Relaxed crystal structures

Na3AlF6 (R3), relaxed in r2SCAN+rVV10:
{"group": "R3", "cell": {"a": 5.445, "c": 13.667}, "sites": [["Na", "3a", 0, 0, 0.295], ["Na", "3a", 0, 0, 0.5188], ["Na", "3a", 0, 0, 0.7922], ["Al", "3a", 0, 0, 0.0138], ["F", "9b", 0.0535, 0.3001, 0.0862], ["F", "9b", 0.2863, 0.2428, 0.9343]]}

NaBeF3 (C2221), relaxed in r2SCAN+rVV10:
{"group": "C222_1", "cell": {"a": 8.959, "b": 6.56, "c": 3.575}, "sites": [["Na", "4a", 0.7028, 0, 0], ["Be", "4b", 0, 0.1586, 0.25], ["F", "4a", 0.0914, 0, 0], ["F", "8c", 0.116, 0.2831, 0.453]]}

Na3(BF4)F2 (I-4), relaxed in r2SCAN+rVV10:
{"group": "I-4", "cell": {"a": 4.533, "c": 11.628}, "sites": [["B", "2a", 0, 0, 0], ["Na", "2b", 0, 0, 0.5], ["Na", "2c", 0, 0.5, 0.25], ["Na", "2d", 0, 0.5, 0.75], ["F", "4e", 0, 0, 0.298], ["F", "8g", 0.2119, 0.1359, 0.0688]]}

Na3AlF6 (C2/m), relaxed in r2SCAN+rVV10:
{"group": "C2/m", "cell": {"a": 6.838, "b": 9.458, "c": 5.26, "beta": 125.29}, "sites": [["Al", "2a", 0, 0, 0], ["Na", "2d", 0, 0.5, 0.5], ["Na", "4h", 0, 0.1833, 0.5], ["F", "4i", 0.8235, 0, 0.1508], ["F", "8j", 0.1946, 0.1376, 0.2789]]}

Na2LiAlF6 (R3), relaxed in r2SCAN+rVV10:
{"group": "R3", "cell": {"a": 5.131, "c": 14.469}, "sites": [["Na", "3a", 0, 0, 0.357], ["Na", "3a", 0, 0, 0.6398], ["Li", "3a", 0, 0, 0.8415], ["Al", "3a", 0, 0, 0.1522], ["F", "9b", 0.2888, 0.0091, 0.2282], ["F", "9b", 0.6471, 0.934, 0.7504]]}

NaBeF3 (C2/c), relaxed in r2SCAN+rVV10:
{"group": "C2/c", "cell": {"a": 9.817, "b": 4.528, "c": 5.299, "beta": 103.16}, "sites": [["Na", "4c", 0.25, 0.25, 0], ["Be", "4e", 0, 0.205, 0.25], ["F", "4a", 0, 0, 0], ["F", "8f", 0.1363, 0.3692, 0.2991]]}

NaBeF3 (P21), relaxed in r2SCAN:
{"group": "P2_1", "cell": {"a": 5.884, "b": 4.285, "c": 4.968, "beta": 109.15}, "sites": [["Na", "2a", 0.7421, 0.16, 0.4618], ["Be", "2a", 0.1516, 0.1302, -0.0094], ["F", "2a", 0.1031, -0.2315, 0.0107], ["F", "2a", 0.3553, 0.2326, 0.2458], ["F", "2a", 0.1643, 0.1856, 0.6946]]}

NaBeF3 (P21/c), relaxed in r2SCAN+rVV10:
{"group": "P2_1/c", "cell": {"a": 4.927, "b": 4.243, "c": 11.659, "beta": 108.48}, "sites": [["Na", "4e", 0.964, 0.7069, 0.122], ["Be", "4e", 0.4904, 0.6666, 0.3263], ["F", "4e", 0.5069, 0.3007, 0.3025], ["F", "4e", 0.7464, 0.7679, 0.4278], ["F", "4e", 0.1924, 0.7259, 0.3328]]}
